Relaxed point defects in SrIn2O4 (Pnma)

Each is one defect in a periodic cell, named by the atoms that it adds and removes. Nearby atoms may have rearranged, and its site needn't be the most stable one. Unless it was free, the lattice is the bulk crystal's, which may come from another functional.

Fe in place of one In atom (FeIn23O48Sr12, charge +2, atomic moments summing to 2.9 μB), loosely relaxed in r2SCAN:
84
Lattice="0 -9.8275 0 -9.8497 0 0 0 0 -11.5315" pbc="T T T"
O -8.687 -7.594 -11.469
O -8.686 -0.594 -11.472
O -8.633 -4.095 -11.306
O -5.751 -7.364 -10.661
O -5.715 -4.097 -10.665
O -5.752 -0.829 -10.661
In -0.789 -7.369 -10.321
In -0.762 -4.096 -10.314
In -0.789 -0.822 -10.321
In -4.275 -9.01 -10.234
In -4.228 -5.73 -10.248
In -4.229 -2.463 -10.248
Sr -7.446 -9.009 -9.782
O -2.865 -7.39 -9.675
Sr -7.414 -5.723 -9.736
Sr -7.414 -2.47 -9.735
O -2.865 -0.802 -9.675
O -2.843 -4.096 -9.639
O -0.211 -9.01 -9.082
O -0.143 -5.752 -9.073
O -0.143 -2.44 -9.073
O -5.119 -9.01 -8.259
O -5.12 -5.733 -8.27
O -5.12 -2.46 -8.269
O -7.808 -7.373 -7.697
O -7.801 -4.096 -7.664
O -7.808 -0.819 -7.696
Sr -2.528 -9.01 -7.532
Sr -2.518 -5.733 -7.521
Sr -2.518 -2.46 -7.52
In -9.157 -9.01 -7.07
In -5.72 -7.371 -6.986
In -9.148 -5.744 -7.035
In -5.701 -4.096 -6.974
In -9.149 -2.447 -7.034
In -5.72 -0.822 -6.986
O -0.788 -7.374 -6.657
O -0.789 -0.817 -6.655
O -0.76 -4.096 -6.622
O -3.724 -7.367 -5.984
O -3.706 -4.096 -5.973
O -3.724 -0.825 -5.984
O -6.129 -9.01 -5.528
O -6.121 -5.737 -5.519
O -6.121 -2.456 -5.519
O -9.084 -9.009 -4.913
O -9.09 -5.78 -4.848
O -9.089 -2.413 -4.848
In -4.143 -9.01 -4.547
In -0.711 -7.402 -4.51
In -4.136 -5.742 -4.521
In -0.704 -4.096 -4.473
In -4.135 -2.45 -4.521
In -0.709 -0.789 -4.509
Sr -7.33 -7.39 -4.014
Sr -7.331 -4.096 -4.019
Sr -7.331 -0.802 -4.013
O -2.046 -9.01 -3.829
O -2.017 -5.773 -3.794
O -2.016 -2.42 -3.794
O -4.763 -7.397 -3.238
O -4.696 -4.096 -3.241
O -4.763 -0.795 -3.237
O -9.629 -4.097 -2.504
O -9.547 -7.64 -2.374
O -9.549 -0.558 -2.375
O -6.988 -5.744 -1.926
O -6.987 -2.449 -1.926
O -7.194 -9.01 -1.788
Sr -2.442 -7.377 -1.769
Sr -2.442 -0.816 -1.769
Sr -2.411 -4.097 -1.742
In -5.647 -7.362 -1.259
In -5.614 -4.096 -1.276
In -5.648 -0.83 -1.259
Fe -9.079 -9.011 -1.201
In -9.033 -5.746 -1.244
In -9.034 -2.447 -1.246
O -4.165 -9.01 -0.853
O -4.138 -5.742 -0.857
O -4.138 -2.45 -0.856
O -0.99 -9.011 -0.402
O -1.132 -5.775 -0.275
O -1.132 -2.418 -0.274

Cr in place of one In atom (CrIn23O48Sr12, charge +3), loosely relaxed in r2SCAN:
84
Lattice="0 -9.8275 0 -9.8497 0 0 0 0 -11.5315" pbc="T T T"
O -8.67 -7.673 -11.511
O -8.666 -0.53 -11.507
O -8.617 -4.096 -11.296
O -5.773 -7.365 -10.677
O -5.715 -4.096 -10.672
O -5.771 -0.829 -10.677
In -0.819 -7.403 -10.324
In -0.749 -4.096 -10.299
In -0.816 -0.79 -10.325
In -4.277 -9.011 -10.239
In -4.232 -5.724 -10.241
In -4.23 -2.467 -10.239
Sr -7.438 -9.011 -9.726
O -2.889 -7.382 -9.663
Sr -7.41 -5.719 -9.712
O -2.833 -4.097 -9.656
Sr -7.409 -2.472 -9.714
O -2.887 -0.808 -9.663
O -0.181 -9.01 -9.074
O -0.136 -5.774 -9.096
O -0.136 -2.419 -9.094
O -5.133 -9.01 -8.267
O -5.128 -5.729 -8.272
O -5.127 -2.462 -8.271
O -7.807 -7.372 -7.673
O -7.807 -4.096 -7.657
O -7.807 -0.82 -7.673
Sr -2.54 -9.01 -7.543
Sr -2.528 -5.731 -7.523
Sr -2.527 -2.461 -7.523
In -9.159 -9.01 -7.064
In -5.713 -7.368 -6.989
In -9.156 -5.743 -7.043
In -5.705 -4.095 -6.972
In -9.156 -2.448 -7.043
In -5.713 -0.824 -6.988
O -0.795 -7.375 -6.675
O -0.796 -0.815 -6.675
O -0.762 -4.097 -6.629
O -3.721 -7.368 -5.975
O -3.711 -4.096 -5.965
O -3.721 -0.823 -5.975
O -6.128 -9.01 -5.531
O -6.122 -5.735 -5.52
O -6.121 -2.456 -5.519
O -9.111 -9.01 -4.888
O -9.108 -5.791 -4.845
O -9.107 -2.399 -4.846
In -4.144 -9.01 -4.546
In -0.753 -7.394 -4.549
In -4.137 -5.738 -4.519
In -0.71 -4.096 -4.479
In -4.136 -2.453 -4.519
In -0.752 -0.796 -4.548
Sr -7.323 -7.374 -4.062
Sr -7.322 -0.817 -4.061
Sr -7.339 -4.095 -4.03
O -2.043 -9.009 -3.822
O -2.019 -5.773 -3.785
O -2.019 -2.419 -3.787
O -4.779 -7.396 -3.241
O -4.721 -4.096 -3.235
O -4.777 -0.796 -3.241
O -9.611 -4.094 -2.511
O -9.548 -7.715 -2.327
O -9.555 -0.479 -2.321
O -7.001 -5.771 -1.918
O -7 -2.424 -1.92
O -7.226 -9.012 -1.798
Sr -2.421 -7.398 -1.75
Sr -2.42 -0.798 -1.75
Sr -2.403 -4.096 -1.746
Cr -8.943 -9.009 -1.253
In -5.593 -7.331 -1.26
In -5.609 -4.097 -1.272
In -5.594 -0.864 -1.26
In -9.02 -5.713 -1.229
In -9.021 -2.473 -1.227
O -4.189 -9.011 -0.862
O -4.118 -5.736 -0.852
O -4.118 -2.458 -0.851
O -1.061 -9.01 -0.329
O -1.089 -5.788 -0.289
O -1.094 -2.409 -0.287

Cr in place of one In atom (CrIn23O48Sr12, charge +1, atomic moments summing to 1.8 μB), loosely relaxed in r2SCAN:
84
Lattice="0 -9.8275 0 -9.8497 0 0 0 0 -11.5315" pbc="T T T"
O -8.671 -7.474 -11.416
O -8.683 -0.657 -11.43
O -8.645 -4.071 -11.306
O -5.729 -7.357 -10.657
O -5.717 -4.088 -10.668
O -5.733 -0.817 -10.662
In -0.769 -7.355 -10.328
In -0.777 -4.081 -10.32
In -0.772 -0.813 -10.328
In -4.261 -9.003 -10.233
In -4.229 -5.722 -10.249
In -4.228 -2.453 -10.248
Sr -7.46 -8.997 -9.823
Sr -7.434 -5.72 -9.765
Sr -7.437 -2.443 -9.772
O -2.86 -7.377 -9.667
O -2.86 -0.797 -9.664
O -2.859 -4.088 -9.624
O -0.221 -9.001 -9.062
O -0.171 -5.728 -9.055
O -0.173 -2.438 -9.05
O -5.116 -9.002 -8.258
O -5.122 -5.726 -8.269
O -5.121 -2.45 -8.269
O -7.807 -7.363 -7.704
O -7.801 -4.087 -7.674
O -7.805 -0.811 -7.704
Sr -2.514 -9.003 -7.533
Sr -2.514 -5.726 -7.527
Sr -2.51 -2.447 -7.522
In -9.152 -9.004 -7.069
In -5.721 -7.363 -6.991
In -9.149 -5.732 -7.039
In -5.707 -4.088 -6.983
In -9.149 -2.443 -7.038
In -5.721 -0.812 -6.989
O -0.787 -7.363 -6.645
O -0.77 -4.091 -6.617
O -0.783 -0.809 -6.629
O -3.725 -7.36 -5.991
O -3.712 -4.09 -5.986
O -3.726 -0.815 -5.993
O -6.123 -9.002 -5.526
O -6.119 -5.73 -5.52
O -6.116 -2.448 -5.521
O -9.056 -8.992 -4.922
O -9.073 -5.762 -4.862
O -9.065 -2.429 -4.87
In -4.132 -9.004 -4.547
In -0.691 -7.391 -4.494
In -4.13 -5.735 -4.527
In -0.694 -4.088 -4.472
In -4.129 -2.443 -4.527
In -0.675 -0.789 -4.472
Sr -7.325 -7.376 -4.006
Sr -7.327 -4.088 -4.012
Sr -7.333 -0.802 -3.996
O -2.045 -8.996 -3.833
O -2.019 -5.761 -3.802
O -2.022 -2.425 -3.808
O -4.758 -7.388 -3.242
O -4.69 -4.09 -3.249
O -4.754 -0.79 -3.245
O -9.626 -4.089 -2.504
O -9.565 -7.585 -2.402
O -9.573 -0.621 -2.44
O -6.975 -5.73 -1.936
O -6.97 -2.449 -1.932
Sr -2.425 -7.37 -1.755
Sr -2.41 -0.807 -1.764
O -7.17 -9.009 -1.747
Sr -2.41 -4.086 -1.75
In -5.648 -7.362 -1.257
In -5.614 -4.088 -1.28
In -9.045 -2.408 -1.256
In -5.637 -0.822 -1.262
Cr -9.08 -8.968 -1.226
In -9.037 -5.733 -1.23
O -4.147 -9.003 -0.854
O -4.139 -5.735 -0.86
O -4.133 -2.444 -0.858
O -0.974 -8.999 -0.378
O -1.166 -5.74 -0.268
O -1.165 -2.426 -0.264

Cr in place of one In atom (CrIn23O48Sr12, charge -1, atomic moments summing to 1.9 μB), loosely relaxed in r2SCAN:
84
Lattice="0 -9.8275 0 -9.8497 0 0 0 0 -11.5315" pbc="T T T"
O -8.656 -7.371 -11.273
O -8.654 -4.095 -11.283
O -8.655 -0.817 -11.274
O -5.728 -7.37 -10.675
O -5.725 -4.094 -10.671
O -5.728 -0.817 -10.676
In -0.788 -7.382 -10.279
In -0.8 -4.095 -10.308
In -0.787 -0.807 -10.279
In -4.251 -9.009 -10.248
In -4.238 -5.737 -10.246
In -4.239 -2.452 -10.246
Sr -7.444 -5.735 -9.779
Sr -7.443 -2.455 -9.78
Sr -7.472 -9.007 -9.687
O -2.88 -7.378 -9.591
O -2.889 -4.096 -9.581
O -2.88 -0.815 -9.591
O -0.218 -5.734 -9.019
O -0.216 -2.458 -9.019
O -0.157 -9.01 -8.946
O -5.171 -9.009 -8.273
O -5.183 -5.751 -8.277
O -5.186 -2.436 -8.277
O -7.809 -4.097 -7.703
O -7.891 -7.485 -7.612
O -7.895 -0.704 -7.606
Sr -2.525 -9.008 -7.534
Sr -2.504 -5.744 -7.528
Sr -2.505 -2.446 -7.527
Cr -9.264 -9.015 -7.058
In -9.143 -5.768 -7.053
In -9.143 -2.428 -7.054
In -5.759 -7.385 -6.981
In -5.725 -4.094 -7
In -5.759 -0.802 -6.979
O -0.729 -7.494 -6.674
O -0.73 -0.699 -6.673
O -0.789 -4.096 -6.638
O -3.724 -7.363 -6.025
O -3.733 -4.093 -6.032
O -3.724 -0.824 -6.024
O -6.079 -9.008 -5.491
O -6.126 -5.733 -5.522
O -6.126 -2.455 -5.523
O -9.024 -9.011 -5.06
O -9.062 -5.736 -4.916
O -9.064 -2.453 -4.916
In -4.108 -9.007 -4.54
In -0.667 -7.393 -4.513
In -4.124 -5.734 -4.549
In -0.691 -4.096 -4.494
In -4.123 -2.452 -4.548
In -0.668 -0.796 -4.512
Sr -7.335 -7.382 -4.031
Sr -7.335 -4.094 -4.005
Sr -7.337 -0.808 -4.03
O -2.03 -5.746 -3.864
O -2.03 -2.442 -3.863
O -2.024 -9.008 -3.84
O -4.684 -7.367 -3.257
O -4.695 -4.094 -3.266
O -4.685 -0.82 -3.257
O -9.611 -7.389 -2.526
O -9.636 -4.094 -2.51
O -9.61 -0.798 -2.526
O -6.961 -9.006 -1.948
O -6.967 -5.729 -1.94
O -6.966 -2.454 -1.94
Sr -2.394 -7.37 -1.764
Sr -2.404 -4.094 -1.768
Sr -2.394 -0.818 -1.763
In -5.613 -7.37 -1.291
In -5.612 -4.094 -1.287
In -5.613 -0.816 -1.291
In -9.031 -9.007 -1.209
In -9.049 -5.737 -1.231
In -9.048 -2.451 -1.231
O -4.118 -9.009 -0.86
O -4.121 -5.73 -0.859
O -4.121 -2.459 -0.859
O -1.179 -9.008 -0.218
O -1.188 -5.737 -0.246
O -1.187 -2.45 -0.246

Cr in place of one In atom (CrIn23O48Sr12, atomic moments summing to 2.7 μB), loosely relaxed in r2SCAN:
84
Lattice="0 -9.8275 0 -9.8497 0 0 0 0 -11.5315" pbc="T T T"
O -8.669 -7.46 -11.378
O -8.668 -0.716 -11.377
O -8.651 -4.088 -11.309
O -5.725 -7.359 -10.661
O -5.721 -4.087 -10.667
O -5.725 -0.815 -10.661
In -0.779 -7.372 -10.339
In -0.783 -4.087 -10.32
In -0.778 -0.801 -10.339
In -4.251 -9.002 -10.235
In -4.234 -5.725 -10.25
In -4.233 -2.45 -10.25
Sr -7.464 -9.001 -9.826
Sr -7.448 -5.731 -9.785
Sr -7.449 -2.442 -9.785
O -2.869 -7.37 -9.639
O -2.87 -4.087 -9.615
O -2.868 -0.803 -9.639
O -0.23 -9 -9.034
O -0.192 -5.734 -9.046
O -0.192 -2.438 -9.046
O -5.122 -9 -8.259
O -5.131 -5.725 -8.27
O -5.13 -2.448 -8.27
O -7.807 -7.361 -7.706
O -7.806 -4.086 -7.686
O -7.807 -0.81 -7.706
Sr -2.509 -9 -7.525
Sr -2.512 -5.728 -7.528
Sr -2.511 -2.444 -7.528
In -9.155 -9 -7.06
In -5.726 -7.362 -6.988
In -9.153 -5.731 -7.043
In -5.714 -4.086 -6.987
In -9.153 -2.441 -7.043
In -5.726 -0.809 -6.988
O -0.786 -7.359 -6.617
O -0.777 -4.087 -6.625
O -0.785 -0.813 -6.617
O -3.729 -7.358 -6.006
O -3.716 -4.086 -6
O -3.729 -0.813 -6.006
O -6.121 -9.001 -5.523
O -6.116 -5.725 -5.521
O -6.116 -2.447 -5.521
O -9.043 -9.001 -4.924
O -9.056 -5.737 -4.882
O -9.055 -2.436 -4.883
In -4.129 -9 -4.548
In -0.664 -7.381 -4.455
In -4.124 -5.73 -4.536
In -0.687 -4.087 -4.477
In -4.124 -2.442 -4.535
In -0.664 -0.792 -4.456
Sr -7.333 -7.382 -3.973
Sr -7.324 -4.086 -4.009
Sr -7.333 -0.79 -3.973
O -2.045 -9.001 -3.848
O -2.024 -5.738 -3.824
O -2.024 -2.434 -3.823
O -4.722 -7.373 -3.252
O -4.688 -4.087 -3.256
O -4.722 -0.799 -3.252
O -9.626 -4.088 -2.506
O -9.585 -7.497 -2.447
O -9.586 -0.679 -2.447
O -6.961 -5.719 -1.93
O -6.962 -2.454 -1.93
O -7.063 -9.001 -1.847
Sr -2.399 -7.375 -1.759
Sr -2.409 -4.087 -1.757
Sr -2.399 -0.799 -1.758
In -5.639 -7.375 -1.273
In -5.61 -4.087 -1.281
In -5.64 -0.799 -1.273
Cr -9.078 -9.002 -1.186
In -9.049 -5.761 -1.249
In -9.049 -2.415 -1.249
O -4.135 -5.732 -0.859
O -4.136 -2.442 -0.859
O -4.132 -9 -0.849
O -1.068 -9.001 -0.339
O -1.181 -5.729 -0.256
O -1.182 -2.445 -0.256

Cr in place of one In atom (CrIn23O48Sr12, charge +2, atomic moments summing to 0.9 μB), loosely relaxed in r2SCAN:
84
Lattice="0 -9.8275 0 -9.8497 0 0 0 0 -11.5315" pbc="T T T"
O -8.678 -7.583 -11.482
O -8.677 -0.606 -11.481
O -8.633 -4.095 -11.309
O -5.757 -7.364 -10.676
O -5.717 -4.095 -10.673
O -5.756 -0.826 -10.676
In -0.796 -7.385 -10.336
In -0.767 -4.095 -10.314
In -0.795 -0.802 -10.336
In -4.273 -9.009 -10.238
In -4.228 -5.723 -10.242
In -4.228 -2.465 -10.243
Sr -7.46 -9.009 -9.776
O -2.879 -7.385 -9.669
Sr -7.428 -5.727 -9.746
Sr -7.428 -2.463 -9.748
O -2.878 -0.803 -9.667
O -2.849 -4.094 -9.63
O -0.204 -9.007 -9.07
O -0.153 -5.759 -9.078
O -0.154 -2.43 -9.078
O -5.131 -9.008 -8.268
O -5.13 -5.73 -8.274
O -5.129 -2.458 -8.274
O -7.805 -7.37 -7.691
O -7.805 -4.094 -7.67
O -7.806 -0.818 -7.691
Sr -2.524 -9.008 -7.539
Sr -2.518 -5.733 -7.525
Sr -2.518 -2.454 -7.522
In -9.157 -9.008 -7.067
In -5.717 -7.369 -6.993
In -9.154 -5.742 -7.044
In -5.707 -4.094 -6.978
In -9.154 -2.445 -7.044
In -5.717 -0.82 -6.992
O -0.79 -7.372 -6.653
O -0.789 -0.814 -6.651
O -0.764 -4.095 -6.624
O -3.726 -7.365 -5.987
O -3.711 -4.095 -5.979
O -3.726 -0.822 -5.987
O -6.124 -9.008 -5.529
O -6.119 -5.734 -5.522
O -6.119 -2.454 -5.52
O -9.072 -9.007 -4.91
O -9.086 -5.774 -4.856
O -9.084 -2.414 -4.856
In -4.136 -9.008 -4.552
In -0.709 -7.398 -4.51
In -4.131 -5.738 -4.526
In -0.701 -4.094 -4.476
In -4.131 -2.45 -4.526
In -0.706 -0.788 -4.506
Sr -7.323 -7.372 -4.043
Sr -7.333 -4.093 -4.02
Sr -7.322 -0.814 -4.04
O -2.048 -9.007 -3.832
O -2.018 -5.769 -3.797
O -2.018 -2.42 -3.798
O -4.773 -7.396 -3.245
O -4.701 -4.095 -3.243
O -4.773 -0.792 -3.245
O -9.618 -4.095 -2.508
O -9.567 -7.64 -2.376
O -9.57 -0.553 -2.377
O -6.981 -5.756 -1.929
O -6.98 -2.435 -1.931
O -7.244 -9.011 -1.762
Sr -2.41 -7.389 -1.755
Sr -2.409 -0.802 -1.755
Sr -2.403 -4.095 -1.748
In -5.601 -7.329 -1.261
In -5.612 -4.095 -1.279
In -5.601 -0.864 -1.261
Cr -8.977 -9.006 -1.249
In -9.039 -5.744 -1.239
In -9.038 -2.443 -1.24
O -4.18 -9.01 -0.864
O -4.122 -5.734 -0.854
O -4.121 -2.456 -0.854
O -1.016 -9.009 -0.36
O -1.139 -5.765 -0.273
O -1.139 -2.425 -0.271
